Relaxed structures from a DFT study of a regular In-O bond near the interface of amorphous SiO2 on amorphous InGaZnO4 (model 2)

They can include metastable forms and reference structures, such as a clean host or a free molecule. Learned potentials proposed many of the starting structures, and made any amorphous part.

A reaction's end (FGa20HIn20O150Si35Zn20), relaxed in r2SCAN:
247
Lattice="11 0 0 0 11 0 0 0 26.7144" pbc="T T T"
O 6.986 1.438 0.148
In 8.396 5.777 0.094
In 10.998 9.024 0.076
Zn 9.024 1.147 0.238
O 3.529 9.052 0.157
O 7.251 3.939 0.526
Zn 10.719 3.508 0.621
O 6.709 6.907 0.742
O 6.805 9.484 0.908
Zn 5.904 0.174 1.011
O 9.747 10.536 0.997
Ga 2.545 10.517 1.115
Zn 2.666 7.561 1.247
O 9.73 7.799 1.299
Zn 2.347 2.544 1.731
O 3.956 6.234 1.688
O 4.228 0.045 1.804
O 9.531 2.399 1.789
O 1.441 9.171 1.817
O 1.011 4.067 2.021
O 9.068 5.317 2.097
O 1.621 0.843 2.165
In 8.489 9.22 2.273
Zn 10.698 6.545 2.362
Zn 10.56 0.72 2.452
In 7.884 3.426 2.584
In 5.716 6.653 2.592
O 1.481 6.827 2.94
O 3.536 3.324 2.955
In 2.832 5.237 3.188
O 6.59 1.985 3.352
O 7.462 7.631 3.458
Ga 4.553 10.253 3.473
O 8.928 10.812 3.54
O 6.74 5.056 3.64
Ga 1.617 8.581 3.643
O 3.523 8.746 3.708
In 0.049 3.603 3.801
Ga 8.48 5.972 3.84
O 6.355 10.179 3.757
Zn 4.807 2.386 4.018
O 0.149 1.631 4.25
Zn 1.906 0.824 4.274
Ga 7.349 0.659 4.431
O 9.132 4.06 4.403
O 4.428 6.25 4.413
O 10.058 6.726 4.425
O 3.849 0.62 4.495
O 0.903 10.007 4.618
O 1.531 4.634 5.075
Zn 6.872 8.671 5.116
Zn 10.072 0.087 5.153
Ga 5.716 5.133 5.328
Ga 3.705 7.707 5.454
O 1.779 7.77 5.543
O 8.618 1.339 5.647
O 4.551 3.635 5.59
O 5.018 9.005 5.963
Ga 2.751 3.609 6.131
In 0.233 6.326 6.121
O 6.636 6.723 6.121
O 8.297 9.562 6.096
O 6.163 0.956 6.228
O 2.344 1.792 6.278
In 9.019 3.241 6.412
O 7.025 4.215 6.405
In 4.29 0.065 6.513
Ga 1.073 9.473 6.463
O 10.969 10.963 6.932
O 3.963 6.661 7.024
O 9.534 5.302 7.121
Zn 7.847 0.38 7.286
Zn 6.135 2.677 7.263
Ga 7.718 5.784 7.322
O 2.676 9.874 7.257
Ga 0.873 1.477 7.413
O 10.873 3.014 7.414
O 10.851 8.309 7.435
Zn 5.554 7.736 7.488
Ga 9.031 8.827 7.575
O 2.788 4.105 7.892
O 8.028 2.263 8.125
O 1.049 6.086 8.177
Ga 2.953 5.944 8.356
O 8.18 7.394 8.356
O 4.403 0.608 8.582
Zn 10.984 4.497 8.669
O 8.356 10.117 8.78
Zn 3.322 2.495 8.861
O 5.382 3.053 8.995
O 1.649 1.425 9.086
O 7.173 5.232 9.067
O 5.398 8.723 9.051
Ga 0.644 7.806 9.219
In 3.521 9.702 9.168
O 2.556 7.734 9.537
Ga 8.586 2.69 9.803
O 4.146 5.742 9.803
Ga 8.696 6.164 9.814
Ga 5.632 4.633 9.912
O 0.492 9.569 10.018
Zn 9.821 10.561 10.009
O 9.477 4.374 10.145
O 9.943 1.496 10.17
O 10.307 7.064 10.228
In 7.022 8.936 10.287
In 5.256 1.327 10.421
Ga 0.676 1.983 10.518
O 3.669 2.626 10.844
O 1.025 3.801 10.836
O 7.335 2.143 11.082
Ga 3.684 7.069 11.12
O 3.478 10.584 11.053
O 7.865 7.114 11.18
O 6.086 10.61 11.297
O 8.722 9.727 11.516
Ga 2.723 3.901 11.659
O 5.879 4.73 11.743
In 1.551 10.109 11.73
Zn 10.558 4.657 11.914
O 5.286 7.848 11.861
O 0.896 1.095 12.101
O 2.968 5.674 12.23
In 9.642 7.935 12.25
O 2.688 8.256 12.263
In 7.633 0.392 12.414
Zn 6.905 3.375 12.65
In 4.383 9.628 12.744
O 10.766 6.29 12.836
In 6.678 6.399 12.768
Zn 1.454 7.027 13.149
O 0.283 9.059 13.285
O 2.583 3.408 13.435
O 6.177 1.812 13.454
O 8.066 4.718 13.489
O 10.33 3.462 13.622
O 8.97 0.732 13.845
O 8.162 7.556 13.848
O 2.427 10.478 13.791
In 0.939 2.099 13.894
O 5.591 10.453 14.175
In 3.46 5.072 14.255
O 5.271 6.208 14.405
Si 1.119 9.846 14.47
Si 9.15 4.112 14.567
Si 5.622 0.969 14.732
O 0.152 0.06 14.993
O 2.151 6.49 15.063
Si 9.509 10.985 15.136
O 4.184 1.537 15.229
O 8.944 9.501 15.333
O 8.268 3.056 15.436
Si 8.147 8.107 15.37
O 4.002 8.235 15.577
O 1.662 2.392 15.741
O 9.789 5.112 15.685
Si 5.279 7.241 15.691
O 1.409 8.902 15.744
O 6.572 8.163 15.783
O 6.622 1.113 16.01
Si 2.502 7.758 16.027
Si 3.188 2.401 16.136
O 3.86 3.992 16.159
O 9.197 0.804 16.49
Si 7.976 1.866 16.485
O 8.813 7.267 16.563
O 5.067 6.238 16.947
Si 9.371 5.843 17.073
F 10.477 3.111 17.384
Si 4.631 4.762 17.43
H 10.796 2.244 17.538
O 2.55 7.506 17.608
O 3.222 1.963 17.683
O 5.896 3.912 17.865
O 8.23 5.041 17.893
O 7.882 2.379 18.01
O 10.541 6.178 18.148
O 0.766 0.874 18.428
Si 7.382 3.82 18.513
O 3.628 4.858 18.667
Si 2.106 1.801 18.828
Si 2.581 7.921 19.17
O 1.51 3.208 19.32
O 9.902 9.813 19.254
O 2.985 9.465 19.415
Si 10.88 0.092 19.579
Si 10.859 6.554 19.696
O 1.138 7.535 19.758
O 2.965 1.065 19.982
O 3.668 7.078 19.999
O 7.359 3.862 20.125
Si 3.813 5.487 20.16
O 9.946 1.171 20.364
O 9.706 7.452 20.425
O 0.142 5.161 20.499
Si 2.596 10.59 20.521
Si 9.317 9.016 20.596
O 0.996 10.547 20.623
Si 1.295 4.031 20.695
O 5.277 5.272 20.728
O 7.727 9.08 20.962
O 2.675 4.804 21.074
Si 6.497 4.452 21.366
Si 9.413 0.616 21.805
O 1.013 2.901 21.818
O 9.854 10.007 21.828
O 7.792 0.559 21.908
O 3.222 10.423 21.969
O 5.851 3.26 22.244
Si 7.269 10.028 22.23
O 7.365 5.459 22.251
O 5.681 9.88 22.335
O 10.058 1.541 22.954
Si 4.417 10.601 23.023
Si 0.482 2.284 23.205
O 4.859 1.112 23.359
O 9.635 4.985 23.414
O 8.816 7.401 23.368
Si 8.27 5.872 23.523
Si 5.299 2.637 23.609
O 7.88 9.743 23.713
O 1.398 1.223 24.04
O 3.947 3.367 24.188
O 0.491 3.49 24.264
O 0.946 6.018 24.291
Si 8.886 8.658 24.389
O 3.901 9.925 24.384
Si 10.787 4.904 24.519
O 6.457 2.812 24.743
O 3.222 7.359 24.811
O 10.328 9.149 24.845
O 7.559 5.628 24.923
Si 2.064 6.384 25.403
Si 4.007 8.667 25.384
O 5.589 8.33 25.455
Si 1.215 1.268 25.668
Si 3.467 3.529 25.724
O 8.165 8.181 25.793
O 2.762 4.967 25.921
O 10.237 4.919 26.065
O 10.791 1.827 26.204
O 2.385 2.368 26.265
O 1.545 10.809 26.269
Si 6.374 2.899 26.367
O 1.308 7.153 26.606
Si 6.744 8.255 26.552
O 4.77 3.179 26.667

A reaction's end (FGa20HIn20O150Si35Zn20), relaxed in r2SCAN:
247
Lattice="11 0 0 0 11 0 0 0 26.7144" pbc="T T T"
In 8.422 5.817 0.112
In 0.003 9.049 0.068
O 3.509 9.059 0.139
Zn 9.048 1.175 0.243
O 7.01 1.468 0.176
O 7.262 3.975 0.548
Zn 10.742 3.536 0.609
O 6.709 6.931 0.745
O 6.795 9.505 0.919
Zn 5.922 0.212 1.037
O 9.759 10.558 1
Ga 2.556 10.526 1.111
Zn 2.658 7.562 1.23
O 9.732 7.815 1.284
Zn 2.373 2.557 1.716
O 3.963 6.251 1.69
O 4.242 0.038 1.812
O 9.559 2.43 1.793
O 1.448 9.181 1.817
O 1.043 4.079 2.003
O 9.101 5.342 2.103
O 1.647 0.859 2.158
In 8.491 9.244 2.269
Zn 10.708 6.592 2.378
Zn 10.583 0.737 2.451
In 7.903 3.445 2.591
In 5.724 6.675 2.595
O 1.496 6.846 2.941
O 3.55 3.328 2.962
In 2.842 5.247 3.182
O 6.612 1.995 3.352
O 7.481 7.648 3.455
Ga 4.577 10.257 3.484
O 8.947 10.832 3.539
O 6.76 5.079 3.634
Ga 1.645 8.597 3.649
O 3.549 8.749 3.719
In 0.064 3.617 3.777
Ga 8.503 5.996 3.844
O 6.382 10.19 3.769
Zn 4.825 2.383 4.02
O 0.169 1.646 4.234
Zn 1.938 0.845 4.279
Ga 7.374 0.675 4.441
O 9.157 4.093 4.404
O 4.432 6.257 4.426
O 10.075 6.761 4.441
O 3.886 0.616 4.52
O 0.943 10.025 4.628
Zn 10.091 0.105 5.147
O 1.546 4.657 5.054
Zn 6.905 8.682 5.128
Ga 5.739 5.149 5.318
Ga 3.726 7.711 5.473
O 8.648 1.383 5.642
O 4.583 3.645 5.583
O 1.801 7.786 5.561
O 5.038 9.014 5.975
Ga 2.771 3.619 6.084
In 0.249 6.354 6.15
O 6.63 6.763 6.114
O 8.343 9.586 6.081
O 6.195 0.961 6.243
O 2.345 1.813 6.222
In 9.053 3.296 6.421
O 7.053 4.252 6.39
In 4.338 0.042 6.546
Ga 1.111 9.505 6.478
O 10.99 10.997 6.922
O 9.54 5.371 7.136
O 3.985 6.694 7.072
Zn 6.168 2.704 7.241
Zn 7.903 0.433 7.288
Ga 7.718 5.837 7.306
O 2.702 9.887 7.307
Ga 0.884 1.528 7.37
O 10.911 3.085 7.409
Zn 5.559 7.788 7.53
O 10.9 8.362 7.489
Ga 9.08 8.868 7.567
O 2.801 4.094 7.848
O 8.054 2.316 8.11
O 1.1 6.145 8.215
Ga 2.972 5.901 8.349
O 8.157 7.473 8.351
O 4.44 0.609 8.629
Zn 0.082 4.513 8.749
Zn 3.383 2.486 8.81
O 8.432 10.178 8.766
O 1.697 1.428 9.018
O 5.419 3.053 8.971
O 7.115 5.315 9.032
O 5.389 8.79 9.093
Ga 0.677 7.865 9.292
In 3.482 9.784 9.264
O 2.582 7.824 9.683
Ga 8.598 2.715 9.798
Ga 8.674 6.185 9.793
Ga 5.602 4.642 9.879
O 4.03 5.669 9.876
Zn 9.922 10.603 10.007
O 9.986 1.544 10.09
O 9.436 4.414 10.147
O 10.279 7.108 10.19
In 7.116 8.972 10.197
O 0.574 9.601 10.178
Ga 0.728 2.041 10.426
In 5.255 1.34 10.494
O 1.03 3.906 10.633
O 3.673 2.689 10.778
O 7.361 2.112 11.075
O 7.83 7.132 11.148
Ga 3.612 7.135 11.18
O 3.512 10.685 11.181
O 6.161 10.583 11.359
Ga 2.738 4.052 11.495
O 8.788 9.73 11.459
O 5.857 4.69 11.702
Zn 10.583 4.686 11.881
O 5.247 7.781 11.874
O 0.913 1.216 12.008
In 1.562 10.241 11.965
In 9.636 7.93 12.22
O 2.871 5.796 12.256
In 7.771 0.396 12.409
O 2.711 8.466 12.515
Zn 6.853 3.337 12.64
In 6.654 6.344 12.74
In 4.602 9.619 12.685
O 10.823 6.334 12.773
O 2.515 3.439 13.207
Zn 1.46 7.103 13.266
O 6.187 1.722 13.42
O 10.291 3.542 13.523
O 7.985 4.698 13.476
O 0.179 9 13.507
O 9.24 0.69 13.724
O 8.165 7.484 13.764
In 0.892 2.135 13.889
O 1.667 0.014 14.158
In 3.34 4.962 14.265
O 5.248 6.028 14.402
O 5.366 10.493 14.355
Si 9.103 4.086 14.511
Si 5.439 1.063 14.722
Si 0.878 9.768 14.744
O 3.943 1.657 14.97
O 8.492 9.689 14.99
O 2.151 6.434 15.139
Si 9.334 0.114 15.229
Si 8.141 8.16 15.235
O 8.247 2.956 15.315
F 10.551 1.473 15.477
O 1.681 3.018 15.587
O 4.111 8.095 15.599
O 9.689 5.051 15.697
Si 5.335 7.054 15.681
O 6.635 7.944 15.773
O 1.692 8.905 15.797
O 10.693 10.219 15.879
Si 3.095 2.511 16.039
O 6.226 1.519 16.088
Si 2.635 7.663 16.091
O 3.999 3.941 16.191
O 9.061 7.446 16.369
Si 7.736 1.977 16.492
O 8.574 0.615 16.558
H 0.085 10.72 16.632
Si 9.333 5.969 16.984
O 5.134 6.158 17.009
O 2.978 1.765 17.453
Si 4.648 4.711 17.49
O 2.645 7.425 17.676
O 8.074 5.318 17.804
O 8.016 2.65 17.937
O 5.876 3.898 18.071
O 10.487 6.151 18.111
O 0.65 0.61 18.319
Si 7.419 4.021 18.528
Si 1.929 1.645 18.66
O 3.553 4.794 18.651
O 1.318 3.045 19.179
Si 2.573 7.824 19.24
O 9.835 9.661 19.273
O 3.013 9.351 19.521
Si 10.813 10.937 19.573
Si 10.819 6.48 19.668
O 1.077 7.489 19.725
O 2.859 0.989 19.81
O 7.504 4.055 20.143
O 3.559 6.926 20.134
Si 3.744 5.333 20.178
O 9.907 1.052 20.334
O 0.121 5.059 20.412
O 9.662 7.326 20.455
Si 2.563 10.563 20.502
Si 1.207 3.86 20.585
Si 9.259 8.887 20.632
O 0.963 10.453 20.612
O 5.214 5.123 20.734
O 2.615 4.548 21.014
O 7.672 8.959 20.998
Si 6.53 4.476 21.382
O 0.9 2.748 21.717
O 7.745 0.477 21.839
Si 9.367 0.522 21.782
O 9.808 9.911 21.831
O 3.203 10.593 21.957
O 6.003 3.21 22.245
Si 7.209 9.966 22.219
O 7.266 5.556 22.302
O 5.618 9.838 22.309
O 9.995 1.447 22.941
Si 4.404 10.629 23.017
Si 0.414 2.217 23.157
O 4.951 1.097 23.4
O 9.585 5.014 23.387
O 8.821 7.436 23.387
Si 8.239 5.921 23.542
Si 5.39 2.631 23.61
O 7.822 9.749 23.714
O 1.36 1.204 24.017
O 4.025 3.373 24.155
O 0.429 3.474 24.153
O 0.937 5.995 24.267
Si 8.865 8.702 24.399
O 3.861 9.925 24.354
Si 10.759 4.893 24.47
O 6.523 2.835 24.763
O 3.211 7.363 24.793
O 10.302 9.216 24.847
O 7.558 5.677 24.956
Si 2.056 6.375 25.377
Si 3.989 8.676 25.366
O 5.576 8.356 25.455
Si 1.22 1.277 25.647
Si 3.5 3.53 25.681
O 8.155 8.225 25.804
O 2.777 4.962 25.874
O 10.229 4.903 26.025
O 10.809 1.856 26.194
O 2.411 2.37 26.209
O 1.545 10.823 26.268
Si 6.402 2.927 26.383
O 1.303 7.144 26.585
Si 6.73 8.28 26.557
O 4.788 3.191 26.652

A reaction's end (FGa20HIn20O150Si35Zn20), relaxed in r2SCAN:
247
Lattice="11 0 0 0 11 0 0 0 26.7144" pbc="T T T"
In 8.39 5.751 0.087
In 0.001 9.009 0.074
Zn 9.027 1.139 0.246
O 6.992 1.428 0.157
O 3.53 9.037 0.152
Zn 10.726 3.496 0.628
O 7.241 3.932 0.556
O 6.702 6.879 0.747
O 6.83 9.463 0.909
Zn 5.911 0.144 0.983
O 9.757 10.528 1
Ga 2.552 10.502 1.109
Zn 2.679 7.547 1.255
O 9.747 7.8 1.319
Zn 2.336 2.534 1.738
O 3.975 6.229 1.701
O 4.246 0.021 1.794
O 9.538 2.39 1.792
O 1.462 9.154 1.824
O 1.007 4.056 2.033
O 9.076 5.313 2.107
O 1.639 0.823 2.166
In 8.508 9.221 2.288
Zn 10.715 6.538 2.37
Zn 10.578 0.714 2.452
In 7.906 3.426 2.607
In 5.736 6.634 2.616
O 3.544 3.313 2.938
O 1.502 6.814 2.951
In 2.857 5.228 3.2
O 6.623 1.984 3.376
O 7.485 7.626 3.461
Ga 4.589 10.248 3.464
Ga 1.659 8.566 3.65
O 8.948 10.82 3.553
O 6.768 5.045 3.678
O 3.566 8.74 3.723
In 0.058 3.595 3.821
O 6.388 10.184 3.781
Ga 8.501 5.969 3.86
Zn 4.831 2.388 3.998
O 0.168 1.616 4.239
Zn 1.94 0.817 4.276
O 9.146 4.059 4.441
O 4.462 6.243 4.427
O 10.084 6.715 4.441
O 3.897 0.614 4.492
Ga 7.382 0.67 4.464
O 0.943 9.993 4.619
O 1.546 4.636 5.077
Zn 6.912 8.664 5.118
Zn 10.102 0.075 5.15
Ga 5.739 5.102 5.367
O 4.555 3.634 5.536
Ga 3.754 7.697 5.468
O 1.831 7.751 5.554
O 8.666 1.349 5.685
O 5.075 8.988 5.989
Ga 2.777 3.596 6.098
In 0.267 6.303 6.13
O 6.692 6.704 6.117
O 8.346 9.553 6.085
O 2.341 1.79 6.211
O 6.228 0.969 6.282
In 4.359 0.067 6.502
In 9.039 3.253 6.468
O 7.005 4.175 6.514
Ga 1.124 9.463 6.457
O 10.993 10.941 6.927
O 4.045 6.627 7.032
O 9.55 5.313 7.16
O 2.737 9.874 7.223
Zn 7.915 0.384 7.306
Ga 7.741 5.788 7.346
Ga 0.885 1.48 7.369
O 10.931 3.048 7.403
O 10.907 8.28 7.42
Zn 6.239 2.608 7.489
Zn 5.615 7.726 7.504
Ga 9.101 8.822 7.551
O 2.925 4.058 7.864
O 8.116 2.253 8.239
O 1.111 6.046 8.173
Ga 3.012 5.899 8.336
O 8.214 7.438 8.377
O 4.484 0.63 8.579
Zn 0.036 4.475 8.748
Zn 3.441 2.403 8.753
O 8.453 10.13 8.765
O 1.734 1.359 8.986
O 7.146 5.342 9.085
O 5.44 8.685 9.095
In 3.587 9.727 9.128
Ga 0.712 7.781 9.199
O 5.568 2.942 9.295
O 2.643 7.726 9.462
Ga 8.715 6.201 9.838
Ga 8.701 2.636 9.936
O 4.118 5.641 9.86
O 0.625 9.575 9.918
Zn 9.98 10.6 9.905
Ga 5.693 4.644 9.961
O 10.145 1.514 10.071
O 9.44 4.406 10.191
O 10.357 7.08 10.227
In 7.132 8.993 10.222
Ga 0.89 2.042 10.438
O 3.412 2.627 10.725
O 1.003 3.919 10.702
In 5.064 1.314 10.758
O 3.614 10.624 11.036
Ga 3.71 7.12 11.065
O 7.894 7.157 11.225
O 6.24 10.614 11.337
O 7.735 2.107 11.447
Ga 2.737 4.089 11.499
O 8.894 9.735 11.453
In 1.625 10.182 11.635
O 5.971 4.771 11.772
Zn 10.543 4.674 11.903
O 5.284 7.849 11.912
O 1.039 1.169 12.024
O 2.679 8.326 12.121
O 2.945 5.798 12.205
In 9.667 7.942 12.277
In 7.845 0.261 12.466
Zn 6.87 3.343 12.715
In 6.653 6.42 12.811
In 4.425 9.603 12.779
O 5.387 2.062 12.904
O 10.768 6.295 12.861
Zn 1.447 7.132 13.052
O 0.321 9.127 13.219
O 2.575 3.548 13.272
O 10.249 3.388 13.507
O 2.574 10.408 13.68
In 1.032 2.267 13.81
O 7.906 4.526 13.853
O 8.142 7.48 13.923
O 5.527 10.781 14.098
O 8.94 0.005 14.183
H 10.395 0.302 14.287
Si 5.136 1.331 14.344
In 3.317 5.155 14.265
Si 1.183 9.972 14.338
O 5.144 6.255 14.406
O 0.368 0.378 14.573
Si 9.167 3.865 14.652
O 3.666 1.609 14.998
O 2.049 6.651 15.018
O 6.077 2.134 15.425
O 8.619 2.563 15.509
Si 8.005 7.744 15.518
O 3.895 8.389 15.493
O 1.502 2.97 15.686
Si 5.096 7.312 15.663
O 1.337 9.123 15.696
Si 8.808 10.566 15.745
O 9.915 4.789 15.784
O 6.449 8.135 15.776
O 8.937 8.985 15.916
Si 2.386 7.931 15.977
Si 2.978 2.588 16.091
O 3.897 4.034 16.15
Si 7.397 1.839 16.304
O 7.491 0.222 16.358
F 9.983 0.144 16.619
O 8.314 6.577 16.573
O 4.705 6.402 16.937
Si 9.41 5.528 17.137
Si 4.661 4.858 17.382
O 3.04 1.938 17.549
O 6.171 4.434 17.622
O 2.385 7.681 17.554
O 7.375 2.248 17.866
O 10.505 6.285 18.072
O 8.704 4.501 18.161
O 0.718 0.807 18.435
Si 7.34 3.73 18.497
O 3.816 4.647 18.72
Si 1.995 1.784 18.764
Si 2.523 7.943 19.14
O 1.402 3.206 19.245
O 9.873 9.782 19.279
O 2.967 9.454 19.488
Si 10.84 0.072 19.589
Si 10.813 6.564 19.659
O 3.64 7.003 19.806
O 1.109 7.517 19.776
O 2.921 1.092 19.901
O 7.086 3.741 20.079
Si 3.797 5.444 20.146
O 9.882 1.141 20.369
O 0.058 5.142 20.419
O 9.657 7.43 20.415
Si 2.564 10.641 20.521
Si 1.214 4.017 20.633
Si 9.28 8.995 20.616
O 0.965 10.575 20.66
O 5.186 5.331 20.911
O 2.586 4.809 20.994
O 7.691 9.062 20.981
Si 6.404 4.403 21.396
Si 9.386 0.59 21.824
O 0.963 2.899 21.781
O 9.823 9.979 21.849
O 7.767 0.536 21.953
O 3.217 10.556 21.965
O 7.407 5.334 22.219
O 5.784 3.202 22.272
O 5.648 9.866 22.346
Si 7.239 10.004 22.257
O 10.05 1.522 22.957
Si 4.395 10.596 23.045
Si 0.476 2.271 23.188
O 8.775 7.358 23.345
O 9.664 4.97 23.403
O 4.88 1.064 23.492
Si 8.273 5.812 23.503
Si 5.282 2.608 23.665
O 7.851 9.694 23.735
O 1.391 1.208 24.028
O 3.928 3.346 24.221
O 0.508 3.473 24.253
O 0.963 5.996 24.306
O 3.838 9.847 24.349
Si 8.869 8.602 24.385
Si 10.801 4.884 24.52
O 6.455 2.828 24.772
O 3.255 7.292 24.846
O 10.314 9.088 24.84
O 7.566 5.567 24.905
Si 2.07 6.349 25.432
Si 4.008 8.63 25.386
O 5.6 8.34 25.46
Si 1.204 1.247 25.659
Si 3.455 3.498 25.758
O 8.166 8.11 25.795
O 2.741 4.929 25.971
O 10.238 4.896 26.062
O 10.784 1.815 26.195
O 2.377 2.331 26.276
O 1.53 10.786 26.266
Si 6.37 2.891 26.395
O 1.312 7.137 26.62
Si 6.749 8.228 26.561
O 4.762 3.148 26.695

A reaction's end (FGa20HIn20O150Si35Zn20), relaxed in r2SCAN:
247
Lattice="11 0 0 0 11 0 0 0 26.7144" pbc="T T T"
O 7 1.439 0.145
In 8.411 5.775 0.085
In 0.009 9.025 0.067
Zn 9.038 1.148 0.229
O 3.542 9.045 0.155
O 7.263 3.941 0.523
Zn 10.736 3.507 0.609
O 6.727 6.903 0.741
O 6.813 9.48 0.9
Zn 5.913 0.171 0.992
O 9.758 10.537 0.99
Ga 2.558 10.515 1.105
Zn 2.674 7.556 1.237
O 9.743 7.801 1.292
Zn 2.363 2.544 1.716
O 3.967 6.231 1.681
O 4.24 0.046 1.794
O 9.547 2.401 1.783
O 1.451 9.17 1.808
O 1.026 4.068 2.01
O 9.083 5.319 2.09
O 1.635 0.843 2.155
In 8.5 9.221 2.263
Zn 10.574 0.72 2.441
Zn 10.711 6.546 2.352
In 7.897 3.428 2.576
In 5.726 6.654 2.584
O 1.493 6.827 2.934
O 3.542 3.32 2.955
In 2.842 5.236 3.179
O 6.603 1.989 3.347
O 7.472 7.634 3.451
Ga 4.565 10.255 3.462
O 8.938 10.812 3.533
O 6.752 5.059 3.632
Ga 1.629 8.583 3.633
O 3.534 8.748 3.701
In 0.059 3.603 3.785
Ga 8.492 5.976 3.829
O 6.365 10.18 3.751
Zn 4.82 2.386 4.012
O 0.161 1.632 4.242
Zn 1.919 0.826 4.26
Ga 7.361 0.659 4.42
O 9.144 4.063 4.395
O 4.436 6.251 4.408
O 10.067 6.731 4.417
O 3.86 0.62 4.486
O 0.915 10.009 4.609
Zn 10.084 0.091 5.142
O 1.539 4.636 5.066
Zn 6.881 8.673 5.108
Ga 5.727 5.135 5.318
Ga 3.715 7.709 5.447
O 1.788 7.773 5.536
O 8.627 1.339 5.639
O 4.564 3.637 5.586
O 5.027 9.007 5.958
Ga 2.761 3.613 6.12
In 0.244 6.329 6.109
O 6.643 6.725 6.115
O 8.3 9.567 6.093
O 6.17 0.96 6.222
O 2.356 1.795 6.269
In 9.026 3.241 6.4
O 7.036 4.219 6.397
In 4.298 0.068 6.505
Ga 1.082 9.475 6.453
O 10.977 10.966 6.922
O 3.968 6.67 7.023
O 9.545 5.305 7.113
Zn 7.851 0.382 7.277
Zn 6.139 2.683 7.251
Ga 7.726 5.787 7.313
O 2.683 9.878 7.251
Ga 0.883 1.48 7.399
O 10.878 3.015 7.404
O 10.858 8.314 7.429
Zn 5.563 7.74 7.482
Ga 9.039 8.832 7.569
O 2.794 4.11 7.881
O 8.032 2.267 8.115
O 1.056 6.093 8.17
Ga 2.957 5.946 8.349
O 8.188 7.397 8.346
O 4.412 0.61 8.577
Zn 10.976 4.508 8.646
O 8.361 10.12 8.776
Zn 3.328 2.501 8.85
O 5.384 3.06 8.984
O 5.404 8.724 9.048
O 1.657 1.43 9.073
O 7.176 5.238 9.059
Ga 0.647 7.811 9.213
In 3.529 9.705 9.16
O 2.558 7.743 9.542
Ga 8.59 2.696 9.791
O 4.142 5.745 9.802
Ga 8.698 6.171 9.807
Ga 5.632 4.641 9.9
O 0.49 9.572 10.014
Zn 9.823 10.569 10.007
O 9.483 4.38 10.133
O 9.947 1.504 10.159
O 10.31 7.069 10.222
In 7.027 8.945 10.282
In 5.261 1.333 10.413
Ga 0.681 1.992 10.499
O 3.672 2.629 10.836
O 1.034 3.805 10.836
O 3.482 10.586 11.047
O 7.336 2.147 11.069
Ga 3.684 7.077 11.119
O 7.866 7.122 11.17
O 6.085 10.615 11.3
O 8.722 9.735 11.514
Ga 2.733 3.907 11.653
O 5.874 4.737 11.733
In 1.557 10.108 11.72
Zn 10.569 4.673 11.899
O 5.287 7.855 11.861
O 0.902 1.096 12.078
O 2.97 5.679 12.23
In 9.643 7.943 12.244
O 2.695 8.265 12.273
In 7.63 0.403 12.411
Zn 6.908 3.381 12.632
In 4.391 9.642 12.744
O 10.774 6.302 12.827
In 6.679 6.401 12.756
Zn 1.455 7.043 13.157
O 0.287 9.075 13.281
O 6.157 1.832 13.439
O 2.593 3.408 13.432
O 8.084 4.717 13.448
O 10.359 3.481 13.621
O 8.988 0.762 13.814
O 8.167 7.54 13.839
O 2.424 10.508 13.786
In 0.951 2.095 13.862
In 3.463 5.085 14.249
O 5.58 10.482 14.187
O 5.277 6.212 14.402
Si 9.162 4.131 14.544
Si 1.121 9.866 14.465
Si 5.6 1.006 14.728
O 0.157 0.092 14.981
Si 9.507 0.003 15.11
O 2.154 6.499 15.068
O 4.137 1.558 15.199
O 8.957 9.506 15.262
O 8.29 3.074 15.417
Si 8.156 8.117 15.352
O 9.772 5.173 15.638
O 4.008 8.242 15.57
O 1.642 2.5 15.741
Si 5.287 7.252 15.683
O 1.417 8.919 15.734
O 6.58 8.176 15.762
O 6.584 1.198 16.011
Si 2.507 7.772 16.029
Si 3.187 2.432 16.143
O 3.875 4.004 16.16
O 9.15 0.782 16.465
Si 7.981 1.891 16.472
O 8.826 7.308 16.565
H 0.445 2.92 16.671
O 5.079 6.253 16.944
Si 9.386 5.874 17.051
F 10.659 3.153 17.169
Si 4.653 4.776 17.429
O 2.556 7.524 17.609
O 3.202 1.944 17.665
O 5.921 3.928 17.856
O 8.249 5.072 17.877
O 7.936 2.42 17.993
O 10.564 6.192 18.121
O 0.828 0.768 18.43
Si 7.411 3.848 18.503
O 3.638 4.852 18.656
Si 2.095 1.754 18.825
Si 2.587 7.919 19.178
O 1.503 3.17 19.301
O 9.927 9.774 19.259
O 2.993 9.457 19.439
Si 10.905 0.057 19.576
Si 10.867 6.54 19.682
O 1.147 7.519 19.762
O 2.983 1.057 19.986
O 3.674 7.064 19.995
O 7.382 3.889 20.113
Si 3.812 5.473 20.155
O 9.962 1.139 20.349
O 9.709 7.421 20.422
O 0.141 5.134 20.464
Si 2.6 10.588 20.54
Si 9.326 8.988 20.597
Si 1.291 4.003 20.668
O 5.274 5.254 20.727
O 1.003 10.535 20.664
O 7.733 9.055 20.956
O 2.667 4.782 21.052
Si 6.511 4.455 21.36
Si 9.426 0.593 21.79
O 1.012 2.886 21.803
O 9.853 9.979 21.832
O 7.803 0.543 21.889
O 3.233 10.431 21.987
O 5.886 3.251 22.236
O 7.364 5.473 22.247
Si 7.28 10.015 22.219
O 5.691 9.87 22.326
O 10.065 1.52 22.943
Si 4.438 10.601 23.025
Si 0.485 2.27 23.191
O 4.894 1.107 23.363
O 9.639 4.983 23.402
O 8.834 7.401 23.364
Si 8.278 5.876 23.516
Si 5.327 2.635 23.602
O 7.881 9.738 23.708
O 1.408 1.218 24.03
O 3.972 3.365 24.176
O 0.491 3.48 24.247
O 0.955 6.01 24.28
Si 8.896 8.661 24.383
O 3.929 9.929 24.393
Si 10.794 4.897 24.504
O 6.481 2.817 24.74
O 3.226 7.362 24.8
O 10.337 9.158 24.84
O 7.57 5.631 24.917
Si 2.072 6.38 25.391
Si 4.019 8.662 25.38
O 5.599 8.309 25.453
Si 1.229 1.266 25.657
Si 3.483 3.527 25.709
O 8.179 8.18 25.788
O 2.777 4.965 25.906
O 10.248 4.913 26.052
O 10.807 1.825 26.199
O 2.401 2.367 26.251
O 1.559 10.806 26.26
Si 6.389 2.901 26.362
Si 6.756 8.248 26.546
O 1.316 7.146 26.596
O 4.784 3.178 26.659
